Relaxed structures: Cmc21 K2Se3(100) on Cmcm Ta3N5(001)

1 cell of K2Se3(100) on 4 of Ta3N5(001), with [001] along [100]; the film is strained by +2.2% and −1.2% in the plane and +0.0% along its normal. The learned potential PET-MAD placed the film on the substrate, for up to three pairs of terminations. DFT then relaxed up to 6 Å on each side of the interface, with the rest of the substrate held and the rest of the film rigid, and the same atoms of each slab alone.

The interface (24 K, 100 N, 36 Se and 60 Ta atoms), relaxed in r2SCAN+rVV10:
220
Lattice="-7.7481 0 0 0 -10.2404 0 0 0 64" pbc="T T F"
N -5.814 -8.221 7.481
N -1.94 -8.221 7.481
N -3.877 -3.101 7.481
N -0.003 -3.101 7.481
Ta -3.877 -8.779 7.747
Ta -0.003 -8.779 7.747
Ta -5.814 -3.659 7.747
Ta -1.94 -3.659 7.747
N -5.813 -5.424 8.204
N -1.939 -5.424 8.204
N -3.876 -0.303 8.204
N -0.002 -0.303 8.204
Ta -5.812 -7 9.306
Ta -1.938 -7 9.306
Ta -3.875 -1.879 9.306
Ta -0.001 -1.879 9.306
N -3.875 -7.733 9.416
N -0.001 -7.733 9.416
N -5.812 -2.613 9.416
N -1.938 -2.613 9.416
N -5.809 -5.583 10.814
N -1.935 -5.583 10.814
N -7.746 -0.463 10.814
N -3.873 -0.463 10.814
N -5.812 -8.254 11.218
N -1.938 -8.254 11.218
N -3.875 -3.133 11.218
N -0.001 -3.133 11.218
Ta -7.745 -8.86 11.416
Ta -3.872 -8.86 11.416
Ta -5.809 -3.74 11.416
Ta -1.935 -3.74 11.416
Ta -5.811 -6.489 12.628
Ta -1.937 -6.489 12.628
Ta -3.874 -1.369 12.628
Ta 0 -1.369 12.628
N -3.874 -7.083 12.768
N 0 -7.083 12.768
N -5.811 -1.963 12.768
N -1.937 -1.963 12.768
N -3.874 -9.759 13.236
N 0 -9.759 13.236
N -5.811 -4.639 13.236
N -1.937 -4.639 13.236
Ta -3.874 -8.224 14.579
Ta 0 -8.224 14.579
N -5.811 -7.547 14.579
N -1.937 -7.547 14.579
Ta -5.811 -3.104 14.579
Ta -1.937 -3.104 14.579
N -3.874 -2.426 14.579
N 0 -2.426 14.579
N -3.874 -9.759 15.923
N 0 -9.759 15.923
N -5.811 -4.639 15.923
N -1.937 -4.639 15.923
N -3.874 -7.083 16.391
N 0 -7.083 16.391
N -5.811 -1.963 16.391
N -1.937 -1.963 16.391
Ta -5.811 -6.489 16.531
Ta -1.937 -6.489 16.531
Ta -3.874 -1.369 16.531
Ta 0 -1.369 16.531
Ta -3.874 -8.872 17.764
Ta 0 -8.872 17.764
Ta -5.811 -3.752 17.764
Ta -1.937 -3.752 17.764
N -5.811 -8.278 17.904
N -1.937 -8.278 17.904
N -3.874 -3.158 17.904
N 0 -3.158 17.904
N -5.811 -5.602 18.372
N -1.937 -5.602 18.372
N -3.874 -0.482 18.372
N 0 -0.482 18.372
N -3.874 -7.814 19.715
N 0 -7.814 19.715
Ta -5.811 -7.136 19.715
Ta -1.937 -7.136 19.715
N -5.811 -2.694 19.715
N -1.937 -2.694 19.715
Ta -3.874 -2.016 19.715
Ta 0 -2.016 19.715
N -5.811 -5.602 21.059
N -1.937 -5.602 21.059
N -3.874 -0.482 21.059
N 0 -0.482 21.059
N -5.811 -8.278 21.527
N -1.937 -8.278 21.527
N -3.874 -3.158 21.527
N 0 -3.158 21.527
Ta -3.874 -8.872 21.667
Ta 0 -8.872 21.667
Ta -5.811 -3.752 21.667
Ta -1.937 -3.752 21.667
Ta -5.811 -6.489 22.9
Ta -1.937 -6.489 22.9
Ta -3.874 -1.369 22.9
Ta 0 -1.369 22.9
N -3.874 -7.083 23.04
N 0 -7.083 23.04
N -5.811 -1.963 23.04
N -1.937 -1.963 23.04
N -3.874 -9.759 23.508
N 0 -9.759 23.508
N -5.811 -4.639 23.508
N -1.937 -4.639 23.508
Ta -3.874 -8.224 24.852
Ta 0 -8.224 24.852
N -5.811 -7.547 24.852
N -1.937 -7.547 24.852
Ta -5.811 -3.104 24.852
Ta -1.937 -3.104 24.852
N -3.874 -2.426 24.852
N 0 -2.426 24.852
N -3.874 -9.759 26.195
N 0 -9.759 26.195
N -5.811 -4.639 26.195
N -1.937 -4.639 26.195
N -3.874 -7.083 26.663
N 0 -7.083 26.663
N -5.811 -1.963 26.663
N -1.937 -1.963 26.663
Ta -5.811 -6.489 26.803
Ta -1.937 -6.489 26.803
Ta -3.874 -1.369 26.803
Ta 0 -1.369 26.803
Ta -7.744 -8.858 28.016
Ta -3.875 -8.849 28.003
Ta -5.812 -3.702 28.005
Ta -1.937 -3.736 28.009
N -5.815 -8.262 28.187
N -1.928 -8.269 28.221
N -7.743 -3.147 28.201
N -3.876 -3.142 28.201
N -5.822 -5.57 28.635
N -1.953 -5.588 28.615
N -3.878 -0.467 28.616
N -0.018 -0.474 28.62
N -3.906 -7.716 29.96
N -5.806 -2.647 30.029
N -1.931 -2.645 29.993
N -7.702 -7.721 30.067
Ta -1.886 -7.015 30.112
Ta -5.827 -6.916 30.063
Ta -7.716 -1.895 30.098
Ta -3.884 -1.891 30.091
N -1.917 -5.495 31.293
N -7.615 -0.384 31.279
N -3.869 -0.388 31.298
N -5.779 -5.537 31.413
Ta -3.87 -8.8 31.577
Ta -1.933 -3.696 31.656
Ta -7.677 -8.869 31.77
N -1.97 -8.292 31.813
Ta -5.794 -3.717 31.767
N -0.022 -3.155 31.901
N -3.851 -3.133 31.896
N -5.757 -8.345 32.065
K -4.3 -0.961 34.015
Se -0.813 -8.987 34.233
K -5.953 -6.638 34.185
Se -6.075 -3.518 34.378
Se -3.95 -3.919 35.458
K -0.856 -1.921 35.681
Se -6.786 -9.394 35.85
K -1.829 -6.959 36.368
Se -3.941 -2.338 37.183
Se -0.402 -9.675 37.743
Se -4.429 -8.023 37.712
Se -0.386 -4.503 37.679
Se -2.879 -8.349 39.531
K -7.163 -7.187 39.528
K -3.29 -5.16 39.528
Se -6.746 -3.998 39.529
K -1.596 -1.899 39.53
K -5.474 -0.211 39.529
Se -4.265 -7.805 41.401
Se -0.389 -4.543 41.399
Se -0.384 -9.661 41.471
Se -4.263 -2.688 41.472
Se -6.746 -9.118 43.344
K -1.596 -7.019 43.344
K -5.474 -5.331 43.343
Se -2.879 -3.229 43.345
K -7.163 -2.067 43.343
K -3.29 -0.04 43.343
Se -0.389 -9.664 45.214
Se -4.265 -2.685 45.215
Se -4.263 -7.808 45.286
Se -0.384 -4.541 45.285
Se -2.879 -8.349 47.159
K -7.163 -7.187 47.157
K -3.29 -5.16 47.157
Se -6.746 -3.998 47.158
K -1.596 -1.899 47.159
K -5.474 -0.211 47.158
Se -4.265 -7.805 49.029
Se -0.389 -4.543 49.028
Se -0.384 -9.661 49.099
Se -4.263 -2.688 49.101
Se -6.746 -9.118 50.972
K -1.596 -7.019 50.973
K -5.474 -5.331 50.972
Se -2.879 -3.229 50.973
K -7.163 -2.067 50.971
K -3.29 -0.04 50.971
Se -0.432 -9.556 52.852
Se -4.293 -7.83 52.874
Se -0.421 -4.516 52.878
Se -4.309 -2.795 52.857
K -1.706 -1.787 54.561
K -5.584 -0.327 54.574
Se -3.061 -8.523 54.8
Se -6.926 -3.838 54.805
K -7.373 -7.043 55.03
K -3.493 -5.312 55.039
Se -4.565 -8.248 56.588
Se -0.69 -4.087 56.591

The strained slab of Cmc21 K2Se3(100) alone (24 K and 36 Se atoms), relaxed in r2SCAN+rVV10:
60
Lattice="-7.7481 0 0 0 -10.2404 0 0 0 35.84" pbc="T T F"
Se -0.576 -9.481 6.615
Se -4.446 -3.276 6.613
K -7.26 -2.132 8.143
K -3.384 -0.395 8.144
Se -6.824 -9.174 8.396
Se -2.951 -3.593 8.395
K -1.599 -7.126 8.624
K -5.474 -5.646 8.593
Se -0.331 -9.869 10.31
Se -4.226 -8.116 10.336
Se -0.342 -4.647 10.334
Se -4.203 -2.894 10.309
Se -2.763 -8.555 12.198
K -7.047 -7.393 12.196
K -3.174 -5.366 12.196
Se -6.63 -4.203 12.197
K -1.48 -2.105 12.198
K -5.358 -0.416 12.197
Se -0.268 -9.867 14.139
Se -4.149 -8.011 14.069
Se -0.273 -4.749 14.067
Se -4.147 -2.894 14.14
Se -6.63 -9.324 16.011
K -1.48 -7.225 16.012
K -5.358 -5.537 16.011
Se -2.763 -3.435 16.012
K -7.047 -2.273 16.01
K -3.174 -0.246 16.01
Se -0.273 -9.869 17.881
Se -4.149 -2.891 17.883
Se -4.147 -8.014 17.954
Se -0.268 -4.747 17.953
Se -2.763 -8.555 19.827
K -7.047 -7.393 19.824
K -3.174 -5.366 19.824
Se -6.63 -4.203 19.826
K -1.48 -2.105 19.826
K -5.358 -0.416 19.825
Se -4.149 -8.011 21.697
Se -0.273 -4.749 21.695
Se -0.268 -9.867 21.767
Se -4.147 -2.894 21.768
Se -6.63 -9.324 23.64
K -1.48 -7.225 23.64
K -5.358 -5.537 23.64
Se -2.763 -3.435 23.641
K -7.047 -2.273 23.639
K -3.174 -0.246 23.639
Se -0.317 -9.761 25.52
Se -4.178 -8.036 25.541
Se -0.305 -4.722 25.546
Se -4.194 -3.001 25.524
K -1.59 -1.992 27.228
K -5.468 -0.533 27.242
Se -2.946 -8.729 27.467
Se -6.81 -4.044 27.472
K -7.257 -7.249 27.697
K -3.377 -5.518 27.707
Se -4.449 -8.454 29.256
Se -0.574 -4.293 29.258
